Relaxed crystal structures

Ge2ClF3 (C2221), relaxed in r2SCAN+rVV10:
{"group": "C222_1", "cell": {"a": 4.419, "b": 12.779, "c": 7.991}, "sites": [["Ge", "8c", 0.1591, 0.1335, 0.048], ["Cl", "4b", 0, 0.5141, 0.25], ["F", "4b", 0, 0.1992, 0.25], ["F", "8c", 0.0091, 0.2803, 0.5603]]}

Sn2ClF3 (Cmcm), relaxed in r2SCAN+rVV10:
{"group": "Cmcm", "cell": {"a": 4.144, "b": 13.593, "c": 8.484}, "sites": [["Sn", "8f", 0, 0.1341, 0.0294], ["Cl", "4c", 0, 0.5172, 0.25], ["F", "4c", 0, 0.2051, 0.25], ["F", "8f", 0, 0.293, 0.5397]]}

Rb2TlF3 (I4/mmm), relaxed in r2SCAN+rVV10:
{"group": "I4/mmm", "cell": {"a": 3.936, "c": 16.651}, "sites": [["Tl", "2a", 0, 0, 0], ["Rb", "4e", 0, 0, 0.3343], ["F", "2b", 0, 0, 0.5], ["F", "4e", 0, 0, 0.1655]]}

K2TlF3 (I4/mmm), relaxed in r2SCAN+rVV10:
{"group": "I4/mmm", "cell": {"a": 3.805, "c": 16.064}, "sites": [["Tl", "2a", 0, 0, 0], ["K", "4e", 0, 0, 0.3334], ["F", "2b", 0, 0, 0.5], ["F", "4e", 0, 0, 0.1706]]}

Si2ClF3 (Cm), relaxed in r2SCAN+rVV10:
{"group": "Cm", "cell": {"a": 11.296, "b": 4.047, "c": 5.065, "beta": 93.45}, "sites": [["Si", "2a", 0.9845, 0, 0.8836], ["Si", "2a", 0.5181, 0, 0.1195], ["F", "2a", 0.0769, 0, 0.6573], ["F", "2a", 0.8553, 0, 0.7417], ["F", "2a", 0.441, 0, 0.3751], ["Cl", "2a", 0.6937, 0, 0.2424]]}

KTl2F3 (I4/mmm), relaxed in r2SCAN+rVV10:
{"group": "I4/mmm", "cell": {"a": 3.831, "c": 16.46}, "sites": [["K", "2a", 0, 0, 0], ["Tl", "4e", 0, 0, 0.3339], ["F", "2b", 0, 0, 0.5], ["F", "4e", 0, 0, 0.155]]}

RbTl2F3 (I4/mmm), relaxed in r2SCAN+rVV10:
{"group": "I4/mmm", "cell": {"a": 3.918, "c": 16.575}, "sites": [["Rb", "2a", 0, 0, 0], ["Tl", "4e", 0, 0, 0.3324], ["F", "2b", 0, 0, 0.5], ["F", "4e", 0, 0, 0.1678]]}

NaTl2F3 (I4/mmm), relaxed in r2SCAN:
{"group": "I4/mmm", "cell": {"a": 3.672, "c": 16.887}, "sites": [["Na", "2a", 0, 0, 0], ["Tl", "4e", 0, 0, 0.3419], ["F", "2b", 0, 0, 0.5], ["F", "4e", 0, 0, 0.1266]]}

RbTl2F3 (P4/mmm), relaxed in r2SCAN:
{"group": "P4/mmm", "cell": {"a": 3.355, "c": 10.186}, "sites": [["Rb", "1a", 0, 0, 0], ["Tl", "2g", 0, 0, 0.3347], ["F", "2h", 0.5, 0.5, 0.1652], ["F", "1d", 0.5, 0.5, 0.5]]}

CsTl2F3 (I4/mmm), relaxed in r2SCAN:
{"group": "I4/mmm", "cell": {"a": 4.062, "c": 17.196}, "sites": [["Cs", "2a", 0, 0, 0], ["Tl", "4e", 0, 0, 0.3296], ["F", "2b", 0, 0, 0.5], ["F", "4e", 0, 0, 0.1801]]}

NaTl2F3 (I4/mmm), relaxed in r2SCAN+rVV10:
{"group": "I4/mmm", "cell": {"a": 3.632, "c": 16.586}, "sites": [["Na", "2a", 0, 0, 0], ["Tl", "4e", 0, 0, 0.3385], ["F", "2b", 0, 0, 0.5], ["F", "4e", 0, 0, 0.1282]]}
